Relaxed structures from a DFT study of these cases:
- HfCl4 adsorbed on a full inhibitor layer of butanethiol (bound by BuSH → C4H9S* + ½ H2; 5.4 per nm²) on bare Pt(111)
- the reaction [C4H9S]* + HfCl4 → Cl* + [C4H9S]HfCl3 at a full inhibitor layer of butanethiol (bound by BuSH → C4H9S* + ½ H2; 5.4 per nm²) on bare Pt(111)
- HfCl4 adsorbed on a full inhibitor layer of butanethiol (bound by BuSH → C4H9S* + ½ H2; 5.4 per nm²), less one molecule per cell, on bare Pt(111)
- the reaction HfCl4 → HfCl3* + Cl* at a full inhibitor layer of butanethiol (bound by BuSH → C4H9S* + ½ H2; 5.4 per nm²), less one molecule per cell, on bare Pt(111)
- the reaction [C4H9S]* + HfCl4 → Cl* + [C4H9S]HfCl3 at a full inhibitor layer of butanethiol (bound by BuSH → C4H9S* + ½ H2; 5.4 per nm²), less one molecule per cell, on bare Pt(111)

They can include metastable forms and reference structures, such as a clean host or a free molecule. Learned potentials proposed many of the starting structures, and made any amorphous part.

A slab (C32Cl4H72HfPt100S8), relaxed in r2SCAN+rVV10 with the first 50 atoms held:
217
Lattice="13.878 0 0 -6.939 12.0187 0 0 0 30" pbc="T T F"
Pt 0 1.602 6
Pt 2.776 1.602 6
Pt 5.551 1.602 6
Pt 8.327 1.602 6
Pt 11.102 1.602 6
Pt -1.388 4.006 6
Pt 1.388 4.006 6
Pt 4.163 4.006 6
Pt 6.939 4.006 6
Pt 9.715 4.006 6
Pt -2.776 6.41 6
Pt 0 6.41 6
Pt 2.776 6.41 6
Pt 5.551 6.41 6
Pt 8.327 6.41 6
Pt -4.163 8.814 6
Pt -1.388 8.814 6
Pt 1.388 8.814 6
Pt 4.163 8.814 6
Pt 6.939 8.814 6
Pt -5.551 11.217 6
Pt -2.776 11.217 6
Pt 0 11.217 6
Pt 2.776 11.217 6
Pt 5.551 11.217 6
Pt 1.388 0.801 8.266
Pt 4.163 0.801 8.266
Pt 6.939 0.801 8.266
Pt 9.715 0.801 8.266
Pt 12.49 0.801 8.266
Pt 0 3.205 8.266
Pt 2.776 3.205 8.266
Pt 5.551 3.205 8.266
Pt 8.327 3.205 8.266
Pt 11.102 3.205 8.266
Pt -1.388 5.609 8.266
Pt 1.388 5.609 8.266
Pt 4.163 5.609 8.266
Pt 6.939 5.609 8.266
Pt 9.715 5.609 8.266
Pt -2.776 8.012 8.266
Pt 0 8.012 8.266
Pt 2.776 8.012 8.266
Pt 5.551 8.012 8.266
Pt 8.327 8.012 8.266
Pt -4.163 10.416 8.266
Pt -1.388 10.416 8.266
Pt 1.388 10.416 8.266
Pt 4.163 10.416 8.266
Pt 6.939 10.416 8.266
Pt 6.91 7.211 10.444
Pt -0.001 0.012 10.482
Pt 11.109 0.004 10.527
Pt -1.373 2.41 10.502
Pt 4.129 2.418 10.514
Pt 6.972 2.373 10.49
Pt -2.763 4.832 10.51
Pt 0.036 4.827 10.522
Pt 5.517 4.78 10.493
Pt 8.303 4.764 10.492
Pt -4.122 7.228 10.504
Pt 4.11 7.216 10.508
Pt -5.525 9.6 10.491
Pt 0.004 9.556 10.488
Pt -1.414 11.969 10.482
Pt 1.416 11.992 10.466
Pt 1.397 2.409 10.59
Pt 9.749 2.425 10.611
Pt 1.391 7.187 10.557
Pt 2.816 9.619 10.628
Pt 5.573 9.618 10.59
Pt -4.113 12.008 10.564
Pt 2.779 4.778 10.682
Pt -1.399 7.223 10.659
Pt -2.786 9.624 10.686
Pt 5.544 1.562 12.649
Pt 8.291 6.385 12.62
Pt -0.004 11.144 12.646
Pt -1.345 4.023 12.727
Pt 5.519 6.425 12.694
Pt -5.606 11.21 12.666
Pt 8.254 1.583 12.8
Pt 0.144 1.695 12.788
Pt 11.005 1.674 12.833
Pt 6.952 4.02 12.788
Pt 6.918 8.771 12.796
Pt 5.531 11.073 12.822
Pt 2.831 1.686 12.865
Pt 9.686 4 12.874
Pt -2.695 6.388 12.949
Pt 4.131 8.746 12.944
Pt -4.144 8.811 12.911
Pt 1.389 8.751 12.894
Pt 2.75 11.148 12.895
Pt 1.433 4.077 13.045
Pt 4.157 4.111 12.997
Pt 0.038 6.397 12.984
Pt 2.766 6.438 13.017
Pt -1.342 8.707 12.958
Pt -2.83 11.187 13.239
S 12.539 0.798 14.218
S 8.413 0.212 14.588
S 10.012 5.379 14.648
S 8.253 8.354 14.613
S 5.718 3.825 14.678
S 3.037 0.499 14.78
S -1.475 10.071 14.759
S 0.643 4.284 15.168
Cl 4.635 8.526 15.205
Hf 1.33 6.885 15.341
H 7.077 5.616 15.508
H 5.353 6.05 15.585
H 6.938 10.101 15.551
H 10.877 3.41 15.708
H -5.222 10.493 15.702
H 1.461 2.17 15.771
H 8.281 2.26 15.81
C 6.079 5.258 15.775
C 7.914 9.702 15.822
H 5.2 0.645 15.858
H 4.328 2.178 15.9
C 10.946 4.472 15.946
H -1.89 4.785 15.895
C 4.225 1.103 16.047
C 8.81 1.327 16.027
H 9.882 1.529 16.039
H -2.617 8.324 15.969
C 12.589 0.76 16.051
Cl 1.498 9.175 16.052
H -3.446 9.888 16.129
H 3.856 11.567 16.134
C -2.478 9.39 16.153
H -0.228 0.659 16.296
C 1.472 3.121 16.304
H 12.257 1.756 16.359
H 2.508 3.442 16.433
H 5.315 10.702 16.432
C 4.823 11.652 16.638
Cl 2.983 6.088 16.854
Cl -0.568 6.7 16.852
H 7.284 0.31 17.138
C 6.015 4.746 17.202
C 7.909 9.07 17.203
C 8.312 0.657 17.295
H 6.701 3.897 17.318
H 9.267 4.452 17.296
C 10.297 4.831 17.273
H 10.224 5.924 17.346
H 7.06 8.382 17.263
H 8.812 8.461 17.34
C 3.671 0.778 17.423
H 5.007 4.366 17.399
H -0.724 9.218 17.369
C -1.717 9.659 17.442
H 2.667 1.199 17.521
H -0.331 3.229 17.496
H -3.382 11.715 17.536
H 1.956 11.771 17.487
C 0.731 3.009 17.643
H -1.565 10.736 17.57
H 0.77 1.958 17.962
H 7.382 6.158 18.078
H 5.701 6.682 18.069
C 4.629 11.811 18.145
C 6.352 5.816 18.233
H 6.942 10.73 18.156
H 10.868 0.611 18.343
C 7.814 10.096 18.325
H 3.197 10.181 18.319
H -5.196 10.763 18.29
H 4.665 2.397 18.433
H 7.612 2.376 18.383
H 11.207 3.226 18.397
H 5.553 0.889 18.453
C 4.549 1.314 18.547
C 8.361 1.586 18.505
H 9.33 2.096 18.538
C 11.071 4.313 18.478
H -1.805 4.752 18.462
H -2.675 8.037 18.471
H 12.511 0.097 18.615
H 1.113 4.926 18.551
H 4.856 9.71 18.614
C -2.428 9.088 18.663
C 1.267 3.869 18.78
H -3.379 9.609 18.82
C 4.132 10.514 18.773
H 2.353 3.731 18.855
C 6.177 5.297 19.654
C 7.715 9.438 19.695
H 7.177 0.315 19.809
C 8.13 0.848 19.817
H 9.373 4.213 19.826
H 6.788 4.406 19.825
C 10.371 4.656 19.786
H 5.135 5.025 19.839
H -0.64 8.617 19.778
H 6.838 8.789 19.752
H 3.978 10.62 19.848
C 3.973 0.993 19.919
H 10.254 5.739 19.886
H 8.594 8.819 19.895
C -1.562 9.187 19.911
H 8.914 0.108 19.989
H 2.991 1.456 20.044
H -3.088 11.933 20.05
C 0.605 3.515 20.105
H -0.475 3.669 20.058
H -1.284 10.225 20.114
H 0.773 2.465 20.364
H 6.465 6.045 20.395
H 7.637 10.179 20.493
H 4.618 1.357 20.72
H 8.122 1.536 20.665
H 10.932 4.301 20.652
H -2.078 8.801 20.792
H 0.993 4.126 20.921

A slab (C32Cl4H72HfPt100S8), relaxed in r2SCAN+rVV10 with the first 50 atoms held:
217
Lattice="13.878 0 0 -6.939 12.0187 0 0 0 30" pbc="T T F"
Pt 0 1.602 6
Pt 2.776 1.602 6
Pt 5.551 1.602 6
Pt 8.327 1.602 6
Pt 11.102 1.602 6
Pt -1.388 4.006 6
Pt 1.388 4.006 6
Pt 4.163 4.006 6
Pt 6.939 4.006 6
Pt 9.715 4.006 6
Pt -2.776 6.41 6
Pt 0 6.41 6
Pt 2.776 6.41 6
Pt 5.551 6.41 6
Pt 8.327 6.41 6
Pt -4.163 8.814 6
Pt -1.388 8.814 6
Pt 1.388 8.814 6
Pt 4.163 8.814 6
Pt 6.939 8.814 6
Pt -5.551 11.217 6
Pt -2.776 11.217 6
Pt 0 11.217 6
Pt 2.776 11.217 6
Pt 5.551 11.217 6
Pt 1.388 0.801 8.266
Pt 4.163 0.801 8.266
Pt 6.939 0.801 8.266
Pt 9.715 0.801 8.266
Pt 12.49 0.801 8.266
Pt 0 3.205 8.266
Pt 2.776 3.205 8.266
Pt 5.551 3.205 8.266
Pt 8.327 3.205 8.266
Pt 11.102 3.205 8.266
Pt -1.388 5.609 8.266
Pt 1.388 5.609 8.266
Pt 4.163 5.609 8.266
Pt 6.939 5.609 8.266
Pt 9.715 5.609 8.266
Pt -2.776 8.012 8.266
Pt 0 8.012 8.266
Pt 2.776 8.012 8.266
Pt 5.551 8.012 8.266
Pt 8.327 8.012 8.266
Pt -4.163 10.416 8.266
Pt -1.388 10.416 8.266
Pt 1.388 10.416 8.266
Pt 4.163 10.416 8.266
Pt 6.939 10.416 8.266
Pt 6.911 7.212 10.446
Pt -0.003 0.008 10.481
Pt 11.109 0.002 10.527
Pt -1.374 2.41 10.501
Pt 4.13 2.417 10.512
Pt 6.973 2.374 10.49
Pt -2.763 4.833 10.512
Pt 0.036 4.829 10.517
Pt 5.519 4.781 10.493
Pt 8.304 4.764 10.491
Pt -4.123 7.229 10.505
Pt 4.114 7.216 10.509
Pt -5.525 9.598 10.492
Pt 0.004 9.557 10.488
Pt -1.413 11.968 10.482
Pt 1.416 11.991 10.466
Pt 1.396 2.406 10.579
Pt 9.751 2.424 10.61
Pt 1.394 7.191 10.552
Pt 2.818 9.618 10.631
Pt 5.573 9.616 10.594
Pt -4.113 12.006 10.562
Pt 2.781 4.78 10.677
Pt -1.403 7.227 10.661
Pt -2.787 9.625 10.692
Pt 5.545 1.561 12.647
Pt 8.296 6.387 12.621
Pt -0.007 11.145 12.648
Pt -1.341 4.022 12.727
Pt 5.524 6.425 12.698
Pt -5.606 11.206 12.664
Pt 8.257 1.584 12.797
Pt 0.144 1.689 12.781
Pt 11.01 1.671 12.833
Pt 6.957 4.022 12.789
Pt 6.921 8.769 12.802
Pt 5.529 11.068 12.828
Pt 2.831 1.684 12.856
Pt 9.689 3.999 12.87
Pt -4.142 8.81 12.92
Pt 1.389 8.752 12.896
Pt 2.752 11.146 12.894
Pt 1.448 4.069 13.02
Pt 4.166 4.107 12.99
Pt -2.688 6.388 12.957
Pt 0.042 6.399 12.959
Pt 2.772 6.438 13.021
Pt -1.345 8.713 12.966
Pt 4.135 8.741 12.955
Pt -2.835 11.192 13.26
S 12.543 0.797 14.223
S 8.408 0.203 14.578
S 9.998 5.382 14.645
S 8.252 8.361 14.624
S 5.719 3.825 14.677
S 3.023 0.523 14.781
S -1.479 10.081 14.773
S 0.611 4.243 15.118
Cl 4.633 8.498 15.223
Hf 1.317 6.825 15.327
H 7.017 5.671 15.497
H 6.959 10.136 15.545
H 5.278 6.027 15.596
H 10.784 3.39 15.716
H -5.196 10.5 15.693
H 5.214 0.798 15.787
H 8.271 2.236 15.822
C 6.039 5.267 15.774
C 7.928 9.722 15.821
H 4.216 2.247 15.922
H -1.934 4.725 15.91
C 4.212 1.162 16.027
C 8.801 1.301 16.027
H 9.873 1.503 16.043
H 1.296 2.134 16.005
C 10.892 4.448 15.955
H -2.657 8.346 15.968
Cl 1.492 9.132 15.975
C 12.557 0.775 16.06
H 3.855 11.54 16.133
C -2.473 9.401 16.174
H -3.421 9.935 16.185
H -0.263 0.712 16.334
H 12.181 1.76 16.351
C 1.37 3.16 16.374
H 5.334 10.705 16.421
H 2.421 3.432 16.49
C 4.821 11.643 16.636
Cl -0.653 6.688 16.733
Cl 2.883 6.026 16.95
H 7.275 0.272 17.126
C 6.012 4.753 17.203
C 7.916 9.108 17.21
C 8.303 0.615 17.287
H 6.726 3.928 17.312
H 9.202 4.471 17.29
C 10.241 4.83 17.275
H 10.189 5.924 17.344
H 7.042 8.453 17.292
H 8.797 8.467 17.343
H -0.697 9.139 17.342
C 3.731 0.737 17.402
H 5.02 4.343 17.415
H 2.683 1.021 17.519
H -0.482 3.212 17.457
C -1.675 9.604 17.454
H -3.179 11.669 17.489
H 1.946 11.726 17.467
H -1.484 10.67 17.62
C 0.58 3.384 17.658
H 0.667 4.436 17.944
H 5.662 6.692 18.05
H 7.352 6.202 18.059
H 7.044 10.832 18.145
C 4.627 11.783 18.145
C 6.33 5.841 18.221
H 5.616 1.199 18.327
H 3.216 10.135 18.308
C 7.883 10.153 18.318
H -5.092 10.77 18.264
H 10.852 0.568 18.353
H 7.626 2.336 18.389
H 11.127 3.211 18.391
H -2.711 7.99 18.42
C 4.552 1.359 18.526
C 8.353 1.526 18.511
H 4.406 2.444 18.523
C 10.992 4.296 18.488
H -1.882 4.73 18.5
H 12.505 0.079 18.616
H 0.93 1.452 18.562
H 9.332 2.013 18.57
H 4.885 9.679 18.576
C -2.377 9.005 18.668
C 1.014 2.513 18.83
C 4.154 10.47 18.758
H -3.279 9.581 18.901
H 2.072 2.699 19.043
C 6.17 5.335 19.648
H -0.598 8.302 19.668
C 7.762 9.522 19.698
H 7.115 0.256 19.761
C 8.08 0.767 19.802
H 9.273 4.171 19.808
H 6.797 4.456 19.826
C 10.271 4.616 19.79
H 5.133 5.048 19.841
H 6.843 8.937 19.779
H 4.009 10.557 19.837
C 4.189 0.781 19.887
H -0.87 2.546 19.902
H 10.15 5.697 19.908
H 8.6 8.848 19.894
C -1.453 8.949 19.877
H -2.549 11.726 19.919
H 8.844 0.005 19.971
H 3.127 0.921 20.104
C 0.182 2.784 20.076
H -1.063 9.94 20.124
H 0.239 3.837 20.362
H 6.449 6.095 20.38
H 7.748 10.278 20.486
H 4.76 1.253 20.688
H 8.07 1.435 20.665
H 10.823 4.246 20.656
H -1.967 8.563 20.76
H 0.525 2.186 20.923

A slab (C32H72Pt100S8), relaxed in r2SCAN+rVV10 with the first 50 atoms held:
212
Lattice="13.878 0 0 -6.939 12.0187 0 0 0 27.5" pbc="T T F"
Pt 0 1.602 6
Pt 2.776 1.602 6
Pt 5.551 1.602 6
Pt 8.327 1.602 6
Pt 11.102 1.602 6
Pt -1.388 4.006 6
Pt 1.388 4.006 6
Pt 4.163 4.006 6
Pt 6.939 4.006 6
Pt 9.715 4.006 6
Pt -2.776 6.41 6
Pt 0 6.41 6
Pt 2.776 6.41 6
Pt 5.551 6.41 6
Pt 8.327 6.41 6
Pt -4.163 8.814 6
Pt -1.388 8.814 6
Pt 1.388 8.814 6
Pt 4.163 8.814 6
Pt 6.939 8.814 6
Pt -5.551 11.217 6
Pt -2.776 11.217 6
Pt 0 11.217 6
Pt 2.776 11.217 6
Pt 5.551 11.217 6
Pt 1.388 0.801 8.266
Pt 4.163 0.801 8.266
Pt 6.939 0.801 8.266
Pt 9.715 0.801 8.266
Pt 12.49 0.801 8.266
Pt 0 3.205 8.266
Pt 2.776 3.205 8.266
Pt 5.551 3.205 8.266
Pt 8.327 3.205 8.266
Pt 11.102 3.205 8.266
Pt -1.388 5.609 8.266
Pt 1.388 5.609 8.266
Pt 4.163 5.609 8.266
Pt 6.939 5.609 8.266
Pt 9.715 5.609 8.266
Pt -2.776 8.012 8.266
Pt 0 8.012 8.266
Pt 2.776 8.012 8.266
Pt 5.551 8.012 8.266
Pt 8.327 8.012 8.266
Pt -4.163 10.416 8.266
Pt -1.388 10.416 8.266
Pt 1.388 10.416 8.266
Pt 4.163 10.416 8.266
Pt 6.939 10.416 8.266
Pt 0.011 0.011 10.489
Pt 8.336 0.002 10.473
Pt 11.11 0.027 10.529
Pt -1.37 2.414 10.537
Pt 4.142 2.398 10.526
Pt 6.973 2.387 10.508
Pt 0.033 4.803 10.505
Pt 5.539 4.79 10.5
Pt 8.319 4.77 10.506
Pt -4.138 7.214 10.507
Pt 1.396 7.202 10.471
Pt 4.149 7.241 10.466
Pt 6.925 7.233 10.456
Pt -5.534 9.603 10.51
Pt -0.036 9.576 10.475
Pt 2.8 9.664 10.534
Pt -1.444 11.97 10.485
Pt 1.407 2.385 10.593
Pt 9.748 2.437 10.645
Pt -2.728 4.806 10.569
Pt 2.801 4.761 10.622
Pt -1.431 7.227 10.638
Pt 5.593 9.637 10.6
Pt -4.122 12 10.558
Pt -2.818 9.616 10.668
Pt 8.265 6.414 12.634
Pt -0.059 11.177 12.64
Pt 5.552 1.548 12.664
Pt 5.512 6.472 12.707
Pt -5.541 11.217 12.689
Pt 8.248 1.589 12.84
Pt 0.169 1.66 12.793
Pt 6.954 4.048 12.819
Pt 0.07 6.481 12.784
Pt 2.797 6.494 12.806
Pt 1.403 8.809 12.76
Pt 4.125 8.78 12.835
Pt 5.531 11.111 12.818
Pt 2.868 1.627 12.904
Pt 10.996 1.672 12.869
Pt -1.328 4.027 12.871
Pt 9.687 4.015 12.921
Pt 1.478 4.137 12.929
Pt -2.699 6.434 12.948
Pt -4.146 8.848 12.905
Pt -1.352 8.787 12.941
Pt 6.877 8.819 12.899
Pt 2.756 11.148 12.874
Pt 4.166 4.095 12.959
Pt -2.762 11.178 13.639
S 12.521 0.783 14.276
S 8.372 0.102 14.554
S 9.969 5.472 14.645
S 8.28 8.402 14.649
S 5.676 3.884 14.689
S 0.127 4.461 14.728
S 3.001 0.624 14.922
S -1.4 9.861 14.936
H 5.231 6.163 15.434
H 0.751 2.226 15.469
H 6.935 5.701 15.614
H 7.524 10.505 15.589
H 5.181 1.348 15.711
H 11.143 3.64 15.722
H -2.965 8.15 15.69
H 5.298 10.168 15.656
H 3.783 11.009 15.697
C 5.905 5.367 15.766
H 8.347 2.054 15.931
C 0.784 3.213 15.93
C -5.619 9.762 15.895
H -4.638 10.233 15.862
C 8.868 1.099 16.041
H 9.943 1.284 16.004
H 1.837 3.497 16.032
C 10.871 4.651 16.031
C 12.426 0.248 16.053
C 4.174 1.354 16.129
H 3.862 2.395 16.25
H -2.091 5.224 16.199
C -2.293 8.852 16.185
C 4.754 10.949 16.201
H 13.467 0.196 16.384
H -0.785 7.348 16.499
H 11.936 1.066 16.588
H -2.882 9.555 16.783
H 9.055 4.087 17.045
H -0.967 2.943 17.144
C -1.252 8.168 17.059
H 7.341 0.132 17.186
C 9.952 4.688 17.242
C 5.659 4.934 17.205
H 4.326 8.436 17.192
C 7.965 9.135 17.246
C 8.417 0.331 17.27
C 0.074 3.257 17.265
H 6.93 8.776 17.267
H -0.447 8.877 17.289
H 2.807 9.297 17.308
H 1.96 11.368 17.285
H -2.414 11.624 17.33
C 4.072 0.598 17.442
H 6.177 3.983 17.389
H 4.59 4.733 17.351
H 9.594 5.717 17.382
H 8.593 8.242 17.37
H 0.04 4.287 17.64
H 3.016 0.435 17.684
C 4.558 10.537 17.657
C 3.803 9.216 17.75
H 0.896 1.362 17.864
H 5.676 6.928 18.018
H 7.218 6.104 18.101
H -2.654 6.947 18.145
C 6.139 5.96 18.225
H 5.53 10.448 18.152
H 4.015 11.321 18.197
C 0.763 2.362 18.292
H -6.214 11.008 18.284
H 5.806 1.438 18.411
H 10.876 3.149 18.43
C -1.855 7.662 18.365
C -5.66 10.072 18.423
H -4.6 10.348 18.44
H 1.774 2.743 18.48
C 10.63 4.212 18.522
C 8.701 1.064 18.574
C 4.733 1.332 18.604
H 9.765 1.323 18.623
H 8.158 2.016 18.578
H -2.291 4.729 18.642
H 4.334 2.351 18.661
H -0.325 6.183 18.78
H 3.694 8.882 18.785
H -2.334 8.502 18.884
C -0.817 7.022 19.277
H -0.991 1.805 19.436
H -0.04 7.742 19.546
C -0.011 2.261 19.6
H 8.799 3.947 19.658
C 5.83 5.542 19.656
C 7.831 9.428 19.748
C 8.321 0.235 19.793
C 9.766 4.446 19.753
H 4.751 5.465 19.815
H 6.77 9.164 19.759
H 1.971 11.334 19.834
H 0.329 11.968 19.758
C 4.501 0.613 19.926
H 6.267 4.566 19.884
H 9.568 5.514 19.887
H 8.398 8.508 19.91
H -2.061 11.606 19.888
H -0.177 3.25 20.035
H 3.432 0.56 20.152
H -1.266 6.65 20.201
H 0.519 1.654 20.336
H 6.223 6.261 20.378
H 8.02 10.093 20.593
H 8.489 0.783 20.722
H 10.246 4.076 20.66
H 4.996 1.12 20.757

A slab (C32H72Pt100S8), relaxed in r2SCAN+rVV10 with the first 50 atoms held:
212
Lattice="13.878 0 0 -6.939 12.0187 0 0 0 27.5" pbc="T T F"
Pt 0 1.602 6
Pt 2.776 1.602 6
Pt 5.551 1.602 6
Pt 8.327 1.602 6
Pt 11.102 1.602 6
Pt -1.388 4.006 6
Pt 1.388 4.006 6
Pt 4.163 4.006 6
Pt 6.939 4.006 6
Pt 9.715 4.006 6
Pt -2.776 6.41 6
Pt 0 6.41 6
Pt 2.776 6.41 6
Pt 5.551 6.41 6
Pt 8.327 6.41 6
Pt -4.163 8.814 6
Pt -1.388 8.814 6
Pt 1.388 8.814 6
Pt 4.163 8.814 6
Pt 6.939 8.814 6
Pt -5.551 11.217 6
Pt -2.776 11.217 6
Pt 0 11.217 6
Pt 2.776 11.217 6
Pt 5.551 11.217 6
Pt 1.388 0.801 8.266
Pt 4.163 0.801 8.266
Pt 6.939 0.801 8.266
Pt 9.715 0.801 8.266
Pt 12.49 0.801 8.266
Pt 0 3.205 8.266
Pt 2.776 3.205 8.266
Pt 5.551 3.205 8.266
Pt 8.327 3.205 8.266
Pt 11.102 3.205 8.266
Pt -1.388 5.609 8.266
Pt 1.388 5.609 8.266
Pt 4.163 5.609 8.266
Pt 6.939 5.609 8.266
Pt 9.715 5.609 8.266
Pt -2.776 8.012 8.266
Pt 0 8.012 8.266
Pt 2.776 8.012 8.266
Pt 5.551 8.012 8.266
Pt 8.327 8.012 8.266
Pt -4.163 10.416 8.266
Pt -1.388 10.416 8.266
Pt 1.388 10.416 8.266
Pt 4.163 10.416 8.266
Pt 6.939 10.416 8.266
Pt -1.339 2.371 10.47
Pt 7.004 2.354 10.494
Pt -2.731 4.81 10.515
Pt 0.06 4.778 10.498
Pt 2.796 4.777 10.542
Pt 5.567 4.787 10.503
Pt 8.37 4.803 10.481
Pt -4.131 7.201 10.492
Pt 1.402 7.171 10.479
Pt 4.161 7.213 10.54
Pt 0.003 9.561 10.499
Pt 2.828 9.646 10.539
Pt 8.324 9.556 10.51
Pt -6.916 12.001 10.514
Pt -4.138 12.016 10.49
Pt -1.372 11.981 10.506
Pt 1.39 11.969 10.548
Pt 4.178 11.99 10.51
Pt 4.168 2.43 10.579
Pt 9.73 2.429 10.551
Pt 6.884 7.199 10.558
Pt -2.763 9.623 10.554
Pt 5.605 9.636 10.616
Pt 1.417 2.355 10.671
Pt -1.397 7.202 10.667
Pt 5.668 1.547 12.698
Pt 11.168 1.572 12.689
Pt -1.306 3.918 12.688
Pt 7.062 3.946 12.694
Pt 8.361 6.376 12.72
Pt 1.472 8.752 12.684
Pt -5.516 11.113 12.717
Pt -0.092 6.414 12.826
Pt 2.94 6.468 12.77
Pt -4.168 8.746 12.784
Pt 4.233 8.806 12.83
Pt -2.79 11.116 12.842
Pt 0.042 11.103 12.816
Pt 0.099 1.516 12.934
Pt 8.375 1.571 12.883
Pt 1.478 3.807 12.886
Pt 4.313 3.894 12.913
Pt 9.806 3.916 12.905
Pt -2.781 6.382 12.946
Pt 5.679 6.357 12.883
Pt 5.611 11.106 12.927
Pt 2.873 1.515 12.962
Pt -1.389 8.732 12.969
Pt 6.99 8.743 13.014
Pt 2.855 11.155 12.952
S 1.455 5.587 14.212
S 8.822 0.304 14.713
S 12.873 0.536 14.662
S 4.914 5.215 14.735
S 3.479 0.266 14.759
S 10.269 5.243 14.754
S -0.742 9.991 14.753
H -1.662 3.843 15.048
H 5.799 0.846 15.117
H -4.465 8.444 15.114
H 6.651 3.595 15.225
H 0.859 8.24 15.265
S 7.011 8.369 15.252
H 7.176 5.269 15.516
H 10.716 1.612 15.563
H 1.501 9.856 15.587
H -5.876 11.666 15.558
C 4.885 1.004 15.697
H 4.69 2.079 15.745
C -2.117 4.629 15.667
C 6.361 4.556 15.666
H -1.424 5.475 15.691
C 0.627 9.21 15.709
C 8.685 8.709 15.897
C 9.79 1.213 15.975
H 2.495 3.616 16.017
C 1.634 5.571 16.041
C 6.996 11.81 15.953
H -5.076 9.778 16.095
H 6.553 10.823 16.135
H 9.13 2.047 16.234
H 2.548 6.14 16.23
H 0.782 3.635 16.386
H 0.771 6.12 16.423
C 1.726 4.157 16.58
H 8.842 6.822 16.879
H 3.886 11.604 16.929
H 0.707 1.528 17.043
H 10.505 3.537 17.031
H -2.096 11.304 16.98
C 4.969 0.369 17.078
C 11.425 4.127 17.062
C 6.011 4.414 17.138
C 8.943 7.881 17.144
C 10.003 0.276 17.156
C 0.028 0.68 17.187
H 5.074 3.855 17.248
C 0.218 9.107 17.171
H 12.902 1.105 17.305
H -0.607 8.39 17.279
H 2.168 11.672 17.276
H 7.274 2.709 17.446
H -1.66 3.428 17.36
H -3.887 8.037 17.437
H 5.985 0.524 17.466
H -0.174 10.075 17.505
H 2.955 0.863 17.626
H 5.836 5.406 17.571
H 8.06 4.243 17.772
H -3.372 5.91 17.826
H 1.783 7.743 17.774
C 7.118 3.695 17.903
H 6.992 8.066 18.027
H 2.196 9.429 17.954
C 3.956 0.922 18.068
C 2.055 4.144 18.073
C -2.586 5.213 18.12
C 1.378 8.712 18.082
H 4.158 1.987 18.223
H 2.993 4.687 18.236
H -1.658 5.796 18.158
C 8.037 8.196 18.327
H 11.156 1.609 18.412
H 2.246 3.11 18.368
H -5.549 11.517 18.368
C 10.256 0.992 18.48
C -6.552 11.947 18.463
H 8.152 9.25 18.598
H 6.645 11.096 18.576
H 9.43 1.689 18.668
H 0.765 5.772 18.735
H 0.023 4.172 18.816
C 0.958 4.72 18.957
H 8.239 6.26 19.284
H -3.196 11.148 19.268
C 3.987 0.187 19.4
C 6.803 3.53 19.383
H 5.885 2.953 19.524
H 10.021 4.109 19.484
C 10.98 4.635 19.493
C 8.347 7.319 19.532
C 0.959 8.659 19.545
H 4.277 11.344 19.481
C 10.384 0.016 19.641
H 1.003 1.665 19.61
C 0.316 0.819 19.696
H 0.15 7.938 19.696
H 2.537 11.436 19.75
H 4.983 0.24 19.85
H -0.691 1.226 19.822
H -2.135 3.915 19.803
H 7.606 3.011 19.912
H 6.66 4.5 19.865
H 9.376 7.469 19.871
H 0.592 9.632 19.88
H 1.225 4.654 20.013
H 3.276 0.607 20.113
H 1.789 8.371 20.192
H -2.953 5.412 20.257
H 7.685 7.536 20.373
H 0.572 0.272 20.605
H 10.558 0.535 20.586
